Relaxed surfaces of Cs2Mg2AlSbTe3 (Cm)

Miller indices refer to the conventional cell with roughly a = 14.2 Å, b = 15.0 Å, c = 6.6 Å, beta = 117.7°. A slab's termination, or an adsorbate's site, needn't be the most stable one. Unless it was free, the lattice is the bulk crystal's, which may come from another functional.

A (010) slab (4 Al, 8 Cs, 8 Mg, 4 Sb and 12 Te atoms), relaxed in r2SCAN+rVV10 with the first 12 atoms held:
36
Lattice="6.4892 0 0 -0.0332 12.4291 0 0 0 31.7596" pbc="T T F"
Te 5.036 1.527 13.588
Te 1.818 4.678 13.619
Te 4.607 7.721 13.621
Sb 1.404 10.897 13.748
Cs 1.766 1.533 15.88
Cs 5.015 4.644 15.88
Cs 1.42 7.776 15.88
Cs 4.669 10.889 15.88
Sb 1.404 10.897 18.011
Te 1.818 4.678 18.14
Te 4.607 7.721 18.139
Te 5.036 1.527 18.171
Cs 4.602 1.481 8.442
Cs 5.09 7.723 8.461
Sb 4.611 4.639 10.235
Te 1.37 1.496 10.375
Te 1.798 7.759 10.402
Te 5.074 10.86 10.396
Mg 3.244 2.885 11.92
Mg 6.447 3.462 11.894
Al 3.285 6.135 11.899
Mg 3.156 9.684 12.026
Mg 0.035 9.102 12.133
Al 0.063 12.346 12.083
Mg 0.003 9.098 19.658
Mg 3.19 9.639 19.677
Al 0.035 12.362 19.669
Mg 6.399 3.456 19.798
Mg 3.285 2.856 19.919
Al 3.321 6.147 19.864
Te 1.78 7.762 21.328
Te 1.33 1.548 21.375
Te 5.053 10.89 21.367
Sb 4.646 4.68 21.544
Cs 1.834 10.906 23.238
Cs 1.373 4.721 23.371

A (010) slab (4 Al, 8 Cs, 8 Mg, 4 Sb and 12 Te atoms), relaxed in r2SCAN+rVV10:
36
Lattice="6.4892 0 0 -0.0332 12.4291 0 0 0 34.9285" pbc="T T F"
Te 5.169 10.858 8.006
Mg 3.351 9.714 9.737
Mg 6.369 9.122 9.847
Al 6.138 12.231 10.018
Te 4.515 7.562 11.025
Te 5.079 1.708 11.172
Sb 1.454 10.864 11.268
Cs 1.801 1.519 13.356
Cs 5.019 4.642 13.47
Cs 1.428 7.813 13.496
Cs 4.697 10.899 13.567
Sb 1.43 10.917 15.747
Te 1.847 4.668 15.806
Te 4.627 7.737 15.842
Te 5.061 1.533 15.891
Mg 0.037 9.103 17.359
Mg 3.193 9.659 17.434
Al 0.064 12.37 17.397
Mg 6.454 3.445 17.495
Al 3.325 6.156 17.531
Mg 3.298 2.888 17.569
Te 1.799 7.748 19.038
Te 1.399 1.523 19.087
Te 5.075 10.882 19.122
Sb 4.691 4.702 19.182
Cs 4.689 1.598 21.432
Cs 1.469 4.685 21.361
Cs 1.758 10.857 21.458
Cs 5.029 7.733 21.572
Sb 4.715 4.649 23.66
Te 1.818 7.923 23.756
Te 1.287 1.348 23.904
Al 2.91 6.016 24.91
Mg 3.141 2.908 25.081
Mg 0.123 3.5 25.191
Te 1.941 4.643 26.922

A (021) slab (6 Al, 12 Cs, 12 Mg, 6 Sb and 18 Te atoms), relaxed in r2SCAN+rVV10 with the first 20 atoms held:
54
Lattice="10.4006 0 0 -4.9984 12.9553 0 0 0 30.5945" pbc="T T F"
Te 1.013 3.609 12.793
Te 5.388 4.606 13.199
Cs -1.63 6.354 13.695
Te 1.92 7.874 13.921
Mg 5.418 11.825 14.041
Mg 2.884 5.278 14.177
Te 6.057 9.11 14.69
Sb 2.732 11.925 14.737
Cs -0.777 10.613 14.835
Al 3.488 9.526 15.29
Al 0.911 2.996 15.391
Te 1.516 0.438 15.781
Cs 5.146 1.699 15.774
Te 8.729 3.213 15.903
Mg 9.154 0.457 16.524
Mg 1.529 6.903 16.584
Sb 2.565 4.391 16.789
Cs 6.001 5.961 16.914
Te -1.001 7.716 17.396
Te 3.374 8.713 17.802
Te -1.903 12.249 7.988
Cs 0.446 1.992 8.798
Te 3.828 3.799 9.211
Mg 4.493 1.127 9.375
Mg 7.378 7.537 9.512
Te 8.043 4.899 9.848
Sb 4.727 7.809 9.966
Cs 1.22 6.447 10.23
Al -2.09 11.793 10.55
Al 5.503 5.376 10.597
Te -1.472 9.213 11.096
Cs 2.193 10.556 11.062
Te 5.739 12.067 11.284
Mg 6.103 9.296 11.849
Mg 3.564 2.804 11.909
Sb 4.624 0.254 11.982
Cs 8.029 1.931 12.34
Cs -3.651 10.389 18.263
Mg 8.457 2.961 18.709
Te -0.143 12.021 18.731
Mg 0.865 9.378 18.859
Te 9.061 0.234 19.326
Cs 2.174 1.777 19.526
Sb 5.743 3.108 19.455
Al -1.107 7.161 20.085
Al 6.516 0.718 20.17
Cs 3.171 5.842 20.409
Te -0.468 4.575 20.473
Te 6.738 7.465 20.769
Mg 7.23 4.792 20.978
Mg 0.01 11.069 21.398
Sb 0.646 8.449 21.519
Cs 3.97 10.295 21.908
Te 6.306 0.074 22.67

A (010) slab (6 Al, 12 Cs, 12 Mg, 6 Sb and 18 Te atoms), relaxed in r2SCAN+rVV10 with the first 22 atoms held:
54
Lattice="6.4892 0 0 -0.0332 12.4291 0 0 0 39.4494" pbc="T T F"
Cs 1.766 1.533 15.88
Cs 5.015 4.644 15.88
Cs 1.42 7.776 15.88
Cs 4.669 10.889 15.88
Sb 1.404 10.897 18.011
Te 1.818 4.678 18.14
Te 4.607 7.721 18.139
Te 5.036 1.527 18.171
Mg 0.014 9.104 19.612
Al 0.044 12.355 19.641
Mg 3.171 9.656 19.674
Mg 3.275 2.89 19.838
Mg 6.432 3.441 19.775
Al 3.305 6.141 19.809
Te 1.379 1.506 21.31
Te 1.775 7.742 21.278
Te 5.046 10.892 21.309
Sb 4.666 4.683 21.438
Cs 4.681 1.561 23.57
Cs 1.441 4.675 23.57
Cs 4.994 7.747 23.57
Cs 1.754 10.858 23.57
Cs 4.621 1.451 8.322
Cs 5.097 7.748 8.356
Sb 4.591 4.628 10.071
Te 1.391 1.477 10.264
Te 1.806 7.789 10.281
Te 5.096 10.867 10.323
Mg 6.45 3.478 11.732
Al 3.275 6.123 11.744
Mg 3.25 2.887 11.8
Mg 3.174 9.683 11.94
Mg 0.059 9.103 12.049
Al 0.099 12.346 12.001
Te 5.079 1.569 13.455
Te 1.799 4.687 13.475
Te 4.616 7.677 13.46
Sb 1.432 10.893 13.682
Sb 4.639 4.693 25.83
Te 1.381 1.464 25.921
Te 1.737 7.776 25.961
Te 5.05 10.878 25.99
Mg 3.247 2.87 27.443
Mg 6.441 3.402 27.446
Al 3.254 6.166 27.46
Mg 3.111 9.678 27.609
Al 0.062 12.352 27.682
Mg 0.002 9.061 27.753
Te 5.031 1.546 29.121
Te 1.797 4.667 29.144
Te 4.516 7.759 29.188
Sb 1.372 10.889 29.375
Cs 5.071 4.683 31.023
Cs 4.59 10.94 31.188
